Relaxed crystal structures

Li2SiS3 (Cmc21), relaxed in PBE:
{"group": "Cmc2_1", "cell": {"a": 11.676, "b": 6.802, "c": 6.017}, "sites": [["Li", "8b", 0.1652, 0.3458, 0], ["Si", "4a", 0, 0.1642, 0.4859], ["S", "8b", 0.1519, 0.3074, 0.3996], ["S", "4a", 0, 0.1396, 0.8581]]}

Li3TaS4 (Pmn21), relaxed in PBE:
{"group": "Pmn2_1", "cell": {"a": 7.993, "b": 6.927, "c": 6.411}, "sites": [["Li", "4b", 0.2469, 0.3281, 0], ["Li", "2a", 0.5, 0.8436, -0.0035], ["Ta", "2a", 0, 0.8271, 0.0026], ["S", "4b", 0.2362, 0.6718, 0.8883], ["S", "2a", 0, 0.1399, 0.8874], ["S", "2a", 0.5, 0.1757, 0.8591]]}

Li2MgGeS4 (Pmn21), relaxed in PBE:
{"group": "Pmn2_1", "cell": {"a": 7.729, "b": 6.913, "c": 6.358}, "sites": [["Li", "4b", 0.2459, 0.3302, 0], ["Mg", "2a", 0.5, 0.8515, -0.0035], ["Ge", "2a", 0, 0.8294, 0.0023], ["S", "4b", 0.2352, 0.6708, 0.8851], ["S", "2a", 0, 0.1358, 0.8874], ["S", "2a", 0.5, 0.1809, 0.855]]}

CsLi2TaS4 (Ama2), relaxed in PBE:
{"group": "Ama2", "cell": {"a": 8.016, "b": 20.013, "c": 6.025}, "sites": [["Cs", "4b", 0.25, 0.8183, 0.25], ["Li", "4b", 0.25, 0.102, 0.5013], ["Li", "4a", 0, 0, -0.0417], ["Ta", "4b", 0.25, 0.1132, 0.0009], ["S", "4b", 0.25, 0.0156, 0.2015], ["S", "4b", 0.25, 0.1995, 0.245], ["S", "8c", 0.0201, 0.1115, 0.7772]]}
